Relaxed structures from a DFT study of interstitial H near the interface of GeO2 on Ge(001)

They can include metastable forms and reference structures, such as a clean host or a free molecule. Learned potentials proposed many of the starting structures, and made any amorphous part.

A periodic cell (Ge124H7O63, charge -1), relaxed in HSE06:
194
Lattice="11.3532 0 0 0 11.3532 0 0.4811 -0.3806 28.5721" pbc="T T T"
H 4.251 9.375 0.081
O 5.018 4.803 0.162
O 5.718 0.635 0.556
O 8.539 8.309 0.833
O 3.103 2.893 0.864
H 11.103 5.485 1.025
Ge 7.117 1.415 1.337
Ge 9.707 9.565 1.34
Ge 1.975 7.5 1.357
Ge 1.926 1.71 1.479
Ge 3.813 9.239 1.521
Ge 4.231 4.072 1.56
Ge 10.145 4.431 1.578
Ge 7.426 7.185 1.696
Ge 0.149 8.494 2.687
Ge 3.022 11.252 2.739
Ge 8.552 11.272 2.674
Ge 0.152 2.823 2.787
Ge 2.919 5.705 2.78
Ge 5.866 2.843 2.873
Ge 5.706 8.434 2.873
Ge 8.72 5.68 3.066
Ge 10.042 1.338 4.104
Ge 4.46 1.317 4.198
Ge 1.534 4.269 4.218
Ge 7.161 9.933 4.196
Ge 1.494 9.962 4.171
Ge 7.237 4.237 4.329
Ge 4.382 6.983 4.291
Ge 10.199 7.134 4.293
Ge 0.099 -0.008 5.605
Ge 3.013 2.808 5.553
Ge 8.703 2.776 5.61
Ge 2.955 8.511 5.578
Ge 8.67 8.547 5.587
Ge 5.846 -0.019 5.684
Ge 5.81 5.63 5.721
Ge 0.201 5.676 5.698
Ge 1.569 1.417 6.976
Ge 10.106 4.226 7.031
Ge 7.278 7.107 7.015
Ge 4.398 9.898 7.025
Ge 7.291 1.396 7.061
Ge 4.4 4.187 7.071
Ge 1.62 7.099 7.072
Ge 10.071 9.932 7.054
Ge 2.992 0.001 8.398
Ge 0.199 2.833 8.433
Ge 8.692 5.677 8.412
Ge 0.172 8.51 8.444
Ge 5.86 8.509 8.435
Ge 8.695 -0.002 8.49
Ge 5.868 2.809 8.46
Ge 3.029 5.666 8.472
Ge 4.425 1.391 9.836
Ge 7.293 4.268 9.833
Ge 10.115 7.076 9.846
Ge 1.613 9.935 9.835
Ge 10.151 1.42 9.865
Ge 1.605 4.246 9.871
Ge 4.481 7.079 9.865
Ge 7.265 9.925 9.878
Ge 8.744 2.885 11.232
Ge 3.074 8.543 11.237
Ge 0.224 -0.005 11.262
Ge 5.823 -0.012 11.267
Ge 3.059 2.836 11.265
Ge 5.893 5.655 11.276
Ge 11.537 5.668 11.263
Ge 8.719 8.51 11.262
Ge 7.27 1.479 12.568
Ge 1.652 7.104 12.596
Ge 1.668 1.393 12.67
Ge 4.482 4.242 12.707
Ge 10.149 4.256 12.72
Ge 7.308 7.085 12.668
Ge 4.446 9.941 12.743
Ge 10.163 9.932 12.667
Ge 8.686 0.08 13.932
Ge 3.069 5.731 14.039
Ge 0.322 8.537 14.042
Ge 0.271 2.801 14.07
Ge 5.93 2.82 14.116
Ge 8.728 5.711 14.108
Ge 5.897 8.484 14.088
Ge 3.026 0.013 14.187
Ge 10.153 1.364 15.414
Ge 1.691 4.266 15.44
Ge 10.259 7.104 15.43
Ge 7.358 9.982 15.358
Ge 7.327 4.282 15.546
Ge 4.354 7.217 15.522
Ge 4.583 1.345 15.575
Ge 1.714 9.852 15.634
Ge 9.264 9.029 16.535
Ge 11.044 10.825 16.68
Ge 3.397 3.123 16.804
Ge 9.054 3.053 16.799
Ge 11.427 5.46 16.808
Ge 5.653 5.584 16.788
Ge 5.932 -0.212 16.938
Ge 2.714 8.157 17.154
O 10.194 4.287 17.32
O 4.518 4.359 17.427
H 6.799 0.646 17.869
H 0.69 5.976 18.093
O 8.569 8.622 18.118
O 6.42 6.419 18.158
Ge 4.445 9.621 18.22
O 2.655 2.428 18.259
O 11.07 0.115 18.356
O 8.596 2.324 18.356
O 3.776 10.981 19.182
O 6.671 3.907 19.519
O 5.381 8.742 19.488
O 1.042 9.381 19.626
Ge 6.249 7.256 19.679
Ge 9.162 8.319 19.716
Ge 8.217 3.125 19.842
O 2.11 6.803 19.807
O 10.562 7.258 19.781
Ge 2.573 2.904 19.92
Ge 11.178 10.628 19.864
O 0.97 3.535 20.17
O 3.698 4.215 20.233
H 2.287 6.016 20.334
Ge 0.795 7.805 20.327
O 9.51 4.178 20.381
O 9.695 9.85 20.394
O 7.79 7.578 20.47
Ge 5.391 4.42 20.613
Ge 3.933 0.164 20.807
O 5.519 6.138 20.84
O 0.354 0.434 21.027
O 2.932 1.582 20.989
O 7.963 1.959 21.113
O 5.566 0.627 21.241
Ge 10.998 3.883 21.245
O 3.453 10.226 21.876
Ge 6.467 1.901 22.01
O 11.476 5.347 22.035
O 5.718 3.484 22.056
O 0.803 8.015 22.06
O 10.738 2.648 22.438
Ge 11.282 1.001 22.606
O 5.522 8.318 22.648
Ge 11.569 6.733 23.069
O 10.055 -0.031 23.242
Ge 4.317 9.497 23.186
O 10.02 7.303 23.632
O 1.268 0.984 23.726
O 6.854 1.545 23.661
O 3.292 2.937 23.652
O 7.391 6.214 23.908
Ge 5.88 7.108 23.876
H 3.738 3.711 24.01
O 4.398 6.146 24.081
O 4.978 10.805 24.132
O 3.11 8.688 24.157
O 1.427 6.398 24.285
Ge 6.492 0.137 24.603
Ge 2.016 2.276 24.621
O 7.858 10.405 24.587
Ge 3.001 7.047 24.719
Ge 8.932 6.541 24.758
Ge 9.477 -0.293 24.868
O 0.854 3.538 24.92
O 9.879 5.145 25.213
O 5.863 8.21 25.244
O 10.363 9.742 25.589
H 9.484 0.96 25.723
O 2.706 1.588 26.067
Ge 11.165 4.306 26.062
O 8.53 7.554 26.124
O 6.343 0.709 26.251
O 3.008 6.891 26.456
O 1.568 10.284 26.491
Ge 6.91 8.025 26.607
O 10.361 3.009 26.917
Ge 11.422 9.511 26.933
Ge 2.566 0.209 27.104
O 11.711 7.807 27.086
O 0.798 5.165 27.228
O 6.227 6.658 27.428
O 4.115 10.829 27.442
Ge 5.849 -0.345 27.537
Ge 1.636 6.691 27.545
O 6.793 9.514 27.496
O 8.106 4.45 27.7
Ge 9.294 3.282 28.286
O 10.706 10.032 28.441
Ge 6.903 5.454 28.509
O 1.736 0.689 28.558
O 8.51 1.735 28.567

A periodic cell (Ge124H6O63), relaxed in r2SCAN:
193
Lattice="11.3532 0 0 0 11.3532 0 0.4811 -0.3806 28.5721" pbc="T T T"
O 4.976 4.875 0.124
H 4.324 9.326 0.075
O 5.756 0.617 0.597
O 3.13 2.873 0.836
O 8.545 8.275 0.803
H 11.115 5.471 1.033
Ge 7.179 1.414 1.325
Ge 2 7.483 1.296
Ge 9.729 9.519 1.325
Ge 1.938 1.696 1.456
Ge 4.249 4.074 1.528
Ge 10.151 4.403 1.545
Ge 3.833 9.214 1.5
Ge 7.42 7.157 1.674
Ge 0.163 8.442 2.668
Ge 3.023 11.224 2.719
Ge 8.571 11.235 2.663
Ge 0.149 2.794 2.772
Ge 5.885 2.834 2.845
Ge 2.912 5.68 2.76
Ge 5.703 8.4 2.874
Ge 8.712 5.64 3.041
Ge 10.039 1.306 4.103
Ge 4.46 1.3 4.172
Ge 1.522 4.243 4.208
Ge 1.492 9.924 4.162
Ge 7.157 9.905 4.186
Ge 7.229 4.213 4.331
Ge 4.365 6.951 4.292
Ge 10.187 7.091 4.28
Ge 2.992 2.77 5.548
Ge 11.435 -0.054 5.604
Ge 8.678 2.733 5.617
Ge 2.93 8.466 5.595
Ge 8.648 8.503 5.584
Ge 5.823 -0.053 5.675
Ge 0.171 5.628 5.701
Ge 5.782 5.589 5.727
Ge 1.54 1.377 6.982
Ge 10.073 4.182 7.046
Ge 7.241 7.071 7.026
Ge 4.37 9.865 7.032
Ge 7.256 1.353 7.075
Ge 4.366 4.145 7.083
Ge 1.577 7.049 7.091
Ge 10.038 9.89 7.061
Ge 2.947 -0.048 8.411
Ge 8.64 5.625 8.425
Ge 8.649 -0.056 8.511
Ge 0.152 2.776 8.455
Ge 5.818 2.756 8.481
Ge 2.98 5.608 8.5
Ge 5.811 8.462 8.457
Ge 11.468 8.455 8.465
Ge 1.559 9.88 9.848
Ge 4.362 1.341 9.864
Ge 10.097 1.365 9.899
Ge 1.547 4.184 9.91
Ge 7.234 4.222 9.855
Ge 4.42 7.032 9.898
Ge 10.043 7.023 9.877
Ge 7.208 9.875 9.912
Ge 5.744 -0.071 11.3
Ge 11.521 -0.081 11.291
Ge 2.987 2.762 11.319
Ge 8.673 2.834 11.262
Ge 5.82 5.595 11.312
Ge 11.462 5.611 11.297
Ge 8.632 8.437 11.314
Ge 2.988 8.482 11.275
Ge 7.17 1.441 12.589
Ge 1.595 1.301 12.735
Ge 7.206 7.016 12.743
Ge 1.556 7.053 12.653
Ge 10.099 9.855 12.696
Ge 4.392 4.198 12.752
Ge 10.071 4.205 12.76
Ge 4.352 9.878 12.786
Ge 8.595 0.01 13.898
Ge 11.537 2.729 14.099
Ge 2.934 5.648 14.099
Ge 11.553 8.431 14.142
Ge 5.821 2.769 14.162
Ge 8.649 5.648 14.178
Ge 5.751 8.412 14.165
Ge 2.961 -0.072 14.292
Ge 7.288 9.905 15.326
Ge 10.032 1.288 15.384
Ge 1.598 4.162 15.505
Ge 7.23 4.213 15.584
Ge 10.152 7.007 15.582
Ge 4.241 7.063 15.635
Ge 4.492 1.309 15.67
Ge 1.526 9.818 15.745
Ge 9.137 8.988 16.589
Ge 10.858 10.809 16.741
Ge 8.918 2.923 16.797
Ge 6.001 -0.182 16.913
Ge 3.304 3.08 16.933
Ge 11.326 5.306 16.909
Ge 5.608 5.503 16.901
O 10.078 4.128 17.335
Ge 2.923 8.443 17.301
O 4.46 4.297 17.544
H 6.887 0.664 17.825
O 6.349 6.486 18.192
O 8.374 8.871 18.2
O 8.433 2.197 18.346
H 0.561 5.673 18.25
O 10.768 0.204 18.365
O 2.484 2.517 18.402
Ge 4.678 9.766 18.401
O 2.071 7.474 18.602
O 3.93 -0.222 19.254
O 10.653 7.539 19.355
O 6.712 3.95 19.57
Ge 9.17 8.44 19.692
O 5.483 8.792 19.66
O 1.08 9.786 19.695
Ge 8.219 3.066 19.838
Ge 6.329 7.265 19.764
Ge 0.934 8.048 19.82
Ge 11.045 10.836 19.923
Ge 2.578 3.005 20.076
O 9.605 4.055 20.193
O 3.818 4.209 20.306
O 1.095 3.813 20.484
O 7.932 7.503 20.47
O 9.689 9.889 20.538
Ge 5.479 4.452 20.73
Ge 3.943 0.272 20.916
O 11.466 0.779 20.975
O 5.608 6.18 20.95
O 2.832 1.601 21.078
O 8.014 1.956 21.171
O 5.572 0.744 21.343
Ge 10.929 3.943 21.324
O 1.224 7.634 21.494
O 3.474 10.267 21.895
Ge 6.544 1.959 22.125
O 10.857 5.477 22.109
O 5.855 3.572 22.197
O 10.659 2.794 22.605
O 5.663 8.461 22.595
Ge 11.201 1.139 22.664
Ge 0.4 6.781 22.797
Ge 4.393 9.545 23.186
O 10.017 0.033 23.254
O 3.369 2.876 23.611
O 10.424 7.617 23.628
O 1.249 1.017 23.705
O 7.682 6.476 23.724
O 6.957 1.571 23.758
Ge 6.092 7.229 23.794
O 1.678 6.301 23.897
H 3.889 3.586 24.006
O 4.648 6.193 23.979
O 3.196 8.677 24.115
O 4.992 10.877 24.152
Ge 2.069 2.276 24.603
Ge 9.218 6.782 24.623
Ge 3.159 6.988 24.562
O 7.892 10.399 24.642
Ge 6.528 0.144 24.661
Ge 9.492 -0.231 24.908
O 0.964 3.592 24.895
O 10.02 5.302 25.116
O 6.003 8.289 25.2
O 10.45 9.832 25.569
H 9.473 1.024 25.754
O 2.777 1.561 26.033
Ge 11.213 4.361 25.991
O 8.714 7.683 26.052
O 6.381 0.725 26.307
O 3.058 6.761 26.295
O 1.673 10.23 26.492
Ge 7.07 8.066 26.552
O 10.352 3.058 26.802
O 11.773 7.775 26.918
Ge 11.495 9.494 26.899
Ge 2.625 0.197 27.095
O 0.833 5.153 27.222
O 6.366 6.658 27.302
Ge 1.706 6.68 27.436
O 6.887 9.508 27.526
O 4.165 10.813 27.487
Ge 5.905 10.984 27.572
O 8.091 4.402 27.665
Ge 9.327 3.274 28.223
O 10.776 9.966 28.43
O 1.745 0.699 28.521
O 8.573 1.7 28.526
Ge 6.92 5.458 28.456

A periodic cell (Ge248H13O126, charge +1), relaxed in HSE06:
387
Lattice="11.3532 11.3532 0 -11.3532 11.3532 0 0.4811 -0.3806 28.5721" pbc="T T T"
H -7.023 9.301 0.069
H 4.336 9.3 0.069
O -6.344 16.194 0.137
O 5.016 16.185 0.139
O -5.547 11.905 0.575
O 5.808 11.897 0.575
O -2.773 8.241 0.814
O -8.195 14.186 0.847
O -2.775 19.595 0.811
O 3.158 14.185 0.85
H -0.19 5.443 1.045
H -0.191 16.796 1.04
Ge 2.025 7.425 1.296
Ge -1.586 9.475 1.33
Ge -4.15 12.716 1.321
Ge 7.201 12.717 1.319
Ge 2.02 18.783 1.302
Ge -1.589 20.832 1.323
Ge -9.385 13.009 1.449
Ge -1.167 4.371 1.532
Ge -7.495 9.169 1.5
Ge 3.86 9.168 1.499
Ge 1.968 13.009 1.452
Ge -7.078 15.386 1.526
Ge 4.275 15.385 1.528
Ge -1.168 15.726 1.536
Ge -3.898 7.117 1.663
Ge -3.9 18.472 1.658
Ge 0.193 8.386 2.672
Ge -8.306 11.178 2.717
Ge -2.749 11.196 2.66
Ge 3.047 11.176 2.718
Ge 8.604 11.197 2.658
Ge 0.189 19.746 2.673
Ge 0.17 2.75 2.756
Ge 2.935 5.637 2.762
Ge -5.449 14.134 2.838
Ge 0.169 14.104 2.758
Ge 5.903 14.132 2.84
Ge 2.934 16.992 2.762
Ge -5.618 8.36 2.865
Ge 5.735 8.36 2.865
Ge -2.617 5.589 3.031
Ge -2.619 16.947 3.03
Ge -1.284 12.616 4.092
Ge 10.069 12.616 4.092
Ge 1.539 4.195 4.195
Ge -9.838 9.881 4.155
Ge -4.17 9.867 4.174
Ge 1.516 9.876 4.154
Ge 7.184 9.868 4.174
Ge -6.868 12.604 4.167
Ge 4.485 12.602 4.168
Ge 1.54 15.549 4.196
Ge -4.1 4.161 4.318
Ge 4.395 6.911 4.28
Ge -1.142 7.035 4.275
Ge -4.101 15.517 4.317
Ge 4.395 18.265 4.28
Ge -1.145 18.393 4.275
Ge -8.339 14.08 5.537
Ge 3.014 14.079 5.536
Ge -2.644 2.687 5.607
Ge -8.397 8.424 5.586
Ge 2.957 8.422 5.587
Ge -2.683 8.456 5.571
Ge 0.106 11.254 5.597
Ge -2.645 14.042 5.605
Ge -2.685 19.811 5.574
Ge 0.105 22.61 5.6
Ge 0.198 5.58 5.696
Ge -5.503 11.253 5.67
Ge 5.851 11.252 5.671
Ge -5.545 16.899 5.713
Ge 0.196 16.935 5.694
Ge 5.81 16.898 5.712
Ge -1.253 4.135 7.038
Ge -4.086 7.023 7.011
Ge -6.957 9.82 7.022
Ge -1.295 9.846 7.043
Ge 4.397 9.818 7.023
Ge 10.056 9.848 7.045
Ge -9.79 12.69 6.97
Ge 1.564 12.686 6.967
Ge -1.255 15.489 7.036
Ge -4.089 18.377 7.013
Ge 1.604 7.005 7.079
Ge -4.07 12.664 7.061
Ge 7.285 12.662 7.062
Ge -6.965 15.458 7.066
Ge 4.39 15.456 7.064
Ge 1.602 18.359 7.077
Ge -2.688 5.582 8.415
Ge -5.516 8.414 8.445
Ge 0.135 8.412 8.45
Ge -8.384 11.263 8.398
Ge 2.971 11.263 8.398
Ge 0.178 14.082 8.446
Ge -2.689 16.936 8.415
Ge 0.133 19.766 8.45
Ge 0.178 2.732 8.454
Ge 3.004 5.563 8.491
Ge 5.837 8.415 8.451
Ge -2.68 11.252 8.5
Ge 8.673 11.252 8.506
Ge -5.513 14.068 8.464
Ge 5.843 14.068 8.463
Ge 3.005 16.916 8.487
Ge -4.099 4.181 9.839
Ge -9.777 9.839 9.827
Ge 1.579 9.837 9.828
Ge -6.97 12.656 9.844
Ge 4.389 12.653 9.842
Ge -4.102 15.534 9.838
Ge -1.233 1.321 9.89
Ge 1.573 4.146 9.905
Ge -6.91 6.987 9.881
Ge -1.285 6.981 9.862
Ge 4.441 6.988 9.886
Ge -4.121 9.83 9.896
Ge 7.233 9.826 9.903
Ge -1.233 12.673 9.885
Ge 1.573 15.494 9.895
Ge -1.288 18.335 9.861
Ge -2.661 2.793 11.249
Ge -2.661 14.144 11.244
Ge 0.188 -0.128 11.281
Ge 3.011 2.716 11.313
Ge -5.512 5.552 11.3
Ge 0.132 5.576 11.293
Ge 5.841 5.552 11.303
Ge -8.348 8.439 11.253
Ge -2.699 8.391 11.301
Ge 3.006 8.443 11.262
Ge 8.658 8.391 11.311
Ge -5.59 11.24 11.279
Ge 0.192 11.227 11.279
Ge 5.77 11.245 11.285
Ge 3.019 14.073 11.303
Ge 0.134 16.924 11.28
Ge 1.584 7.017 12.648
Ge -4.163 12.748 12.563
Ge 7.198 12.747 12.574
Ge 1.581 18.363 12.631
Ge 1.617 1.255 12.719
Ge -1.261 4.165 12.745
Ge 4.419 4.152 12.739
Ge -4.127 6.975 12.728
Ge 7.228 6.967 12.734
Ge -1.227 9.804 12.679
Ge 10.128 9.806 12.689
Ge 1.629 12.609 12.709
Ge -1.26 15.517 12.736
Ge 4.422 15.502 12.737
Ge -6.989 9.84 12.759
Ge 4.373 9.839 12.764
Ge -2.744 11.307 13.873
Ge 8.623 11.321 13.889
Ge 0.207 2.687 14.083
Ge 2.956 5.603 14.093
Ge -5.597 8.369 14.14
Ge 0.215 8.394 14.143
Ge 5.774 8.377 14.148
Ge -5.509 14.06 14.141
Ge 0.233 14.057 14.067
Ge 5.851 14.07 14.143
Ge 2.958 16.96 14.078
Ge 0.23 19.736 14.125
Ge -2.694 5.599 14.162
Ge -2.68 16.948 14.168
Ge -8.376 11.236 14.275
Ge 2.996 11.255 14.275
Ge -4.078 9.875 15.305
Ge 7.303 9.87 15.312
Ge -1.302 12.629 15.325
Ge 10.053 12.612 15.374
Ge 1.61 4.121 15.492
Ge 1.618 15.488 15.493
Ge -4.106 4.162 15.566
Ge -1.186 6.955 15.562
Ge 4.261 7.032 15.612
Ge -6.854 12.625 15.641
Ge -4.119 15.514 15.563
Ge -1.189 18.331 15.554
Ge 4.253 18.379 15.612
Ge 1.573 9.785 15.731
Ge 4.521 12.625 15.655
Ge 1.54 21.133 15.722
Ge -2.249 8.913 16.561
Ge 9.158 8.958 16.569
Ge -0.519 10.74 16.631
Ge 10.882 10.784 16.727
Ge -2.418 2.887 16.793
Ge -2.397 14.253 16.764
Ge 3.322 3.042 16.913
Ge -0.011 5.262 16.898
Ge 5.629 5.463 16.874
Ge -5.351 11.147 16.898
Ge 6.029 11.139 16.906
Ge 3.321 14.39 16.912
Ge -0.007 16.645 16.884
Ge 5.616 16.805 16.866
O -1.272 4.105 17.314
Ge 2.955 8.404 17.286
O -1.25 15.454 17.3
Ge 2.937 19.756 17.273
O 4.481 4.26 17.504
O 4.474 15.605 17.514
H -4.455 12 17.797
H 6.918 11.985 17.816
O -4.985 6.43 18.148
H 0.588 5.641 18.233
O 6.447 6.371 18.163
O 8.423 8.806 18.182
O -2.931 8.877 18.204
H 0.581 17.012 18.227
O 8.444 13.522 18.337
O 2.546 2.443 18.382
Ge -6.663 9.723 18.38
Ge 4.722 9.711 18.39
O -0.805 11.499 18.44
O 10.827 11.509 18.354
O -2.639 13.41 18.365
O 2.521 13.789 18.373
H -1.508 12.219 18.451
O 2.074 7.47 18.589
O 2.097 18.81 18.587
O -0.711 7.469 19.34
O 3.954 11.028 19.28
O -7.398 11.065 19.26
O -0.651 18.87 19.358
O 0.932 9.761 19.525
O -4.565 15.119 19.485
O -5.837 8.732 19.603
O 5.52 8.677 19.593
O 6.762 15.28 19.583
Ge -5.044 7.188 19.72
Ge 6.404 7.182 19.713
Ge -2.2 8.335 19.683
Ge -2.136 19.76 19.676
O 1.112 21.107 19.712
Ge 0.91 8.015 19.774
Ge -3.051 14.303 19.837
Ge 8.256 14.379 19.835
Ge 0.977 19.375 19.819
Ge 11.085 10.807 19.919
Ge -0.394 10.74 20.049
Ge 2.605 14.266 20.047
Ge 2.636 2.929 20.052
O -1.69 3.981 20.173
O -1.726 15.342 20.223
O 3.911 4.094 20.261
O 3.851 15.448 20.279
O 1.162 3.748 20.446
O -3.436 7.389 20.42
O 7.983 7.46 20.44
O 1.101 15.039 20.43
O 9.72 9.864 20.504
O -1.724 9.77 20.598
Ge -5.781 15.69 20.649
Ge 5.496 15.745 20.712
O -5.795 6.122 20.887
O 5.712 6.055 20.867
Ge -7.37 11.554 20.918
Ge 3.984 11.561 20.927
O 0.151 0.741 20.976
O 0.098 12.05 21.014
O 2.841 12.863 21.047
O -8.459 12.896 21.069
O -3.275 13.155 21.122
O 8.037 13.28 21.166
Ge -0.353 3.905 21.285
O -5.738 12.023 21.319
O 5.594 12.09 21.321
Ge -0.371 15.251 21.319
O 1.17 7.733 21.471
O 1.262 18.953 21.486
O -7.827 10.205 21.903
O 3.534 10.208 21.913
O -0.396 5.471 21.994
Ge -4.738 13.208 22.093
Ge 6.575 13.282 22.12
O -5.367 14.837 22.114
O -0.403 16.787 22.071
O 5.885 14.889 22.181
O -0.606 2.78 22.582
O -5.665 8.38 22.592
O 5.683 8.364 22.576
O -0.652 14.107 22.596
Ge -0.078 1.124 22.662
Ge -0.1 12.469 22.714
Ge 0.428 6.772 22.758
Ge 0.45 18.099 22.788
Ge -6.914 9.476 23.189
Ge 4.454 9.472 23.193
O -1.256 11.349 23.306
O 10.108 11.375 23.276
O 3.441 2.89 23.645
O -0.916 7.545 23.606
O 3.415 14.232 23.623
O -0.899 18.896 23.608
O 1.334 1.023 23.678
O -3.643 6.408 23.709
O 1.331 12.366 23.69
O -4.344 12.85 23.729
O -3.634 17.755 23.706
O 1.735 6.285 23.804
Ge 6.129 7.146 23.776
Ge -5.23 7.157 23.79
O 6.971 12.897 23.75
O 1.726 17.618 23.878
O 4.684 6.124 23.971
H 3.956 14.925 24.015
O 4.682 17.485 23.988
H 3.948 3.599 24.05
O -8.097 8.613 24.132
O 3.268 8.615 24.138
O -6.294 10.809 24.127
O 5.076 10.808 24.122
Ge 3.197 6.922 24.543
Ge 2.138 2.262 24.608
Ge -2.113 6.709 24.606
O -3.413 10.355 24.631
O 7.956 10.389 24.613
Ge 2.135 13.614 24.617
Ge -2.105 18.067 24.602
Ge 3.199 18.281 24.569
Ge -4.776 11.442 24.653
Ge 6.585 11.463 24.652
O 1.021 3.556 24.923
Ge -1.823 11.06 24.942
Ge 9.554 11.087 24.912
O 0.995 14.889 24.915
O -1.286 5.244 25.082
O -1.292 16.6 25.099
O -5.304 8.221 25.182
O 6.057 8.216 25.164
O -0.889 9.768 25.612
O 10.477 9.786 25.591
H -1.85 12.317 25.786
H 9.53 12.336 25.766
Ge -0.116 4.308 25.988
O -2.621 7.602 26.03
O -8.524 12.88 26.028
O 2.839 12.887 26.032
Ge -0.116 15.665 25.994
O -2.616 18.968 26.021
O 3.064 6.647 26.261
O -4.931 12.014 26.292
O 6.421 12.017 26.297
O 3.081 18.036 26.293
Ge -4.253 8.003 26.54
Ge 7.102 8.002 26.527
O -9.659 10.227 26.471
O 1.682 10.25 26.457
O -0.986 3.015 26.791
O -0.982 14.371 26.8
O 0.509 7.757 26.925
Ge 0.198 9.461 26.912
O 0.493 19.106 26.928
Ge 0.19 20.814 26.902
Ge -8.683 11.517 27.083
Ge 2.673 11.522 27.086
O 0.816 5.125 27.226
O 0.84 16.474 27.218
O -4.956 6.609 27.3
O 6.403 6.604 27.284
Ge 1.742 6.614 27.434
Ge 1.739 17.978 27.441
O 6.902 9.446 27.484
O -4.445 9.451 27.493
O -7.149 10.771 27.46
O 4.203 10.767 27.457
Ge -5.413 10.928 27.558
Ge 5.94 10.925 27.555
O -3.237 4.352 27.672
O -3.242 15.698 27.676
Ge -1.997 3.231 28.216
Ge -1.998 14.584 28.222
Ge -4.404 5.411 28.449
Ge -4.406 16.767 28.444
O -0.513 21.266 28.439
O -0.499 9.911 28.451
O -9.552 12.012 28.511
O 1.802 12.013 28.513
O -2.738 13.017 28.552
O 8.61 13.021 28.551
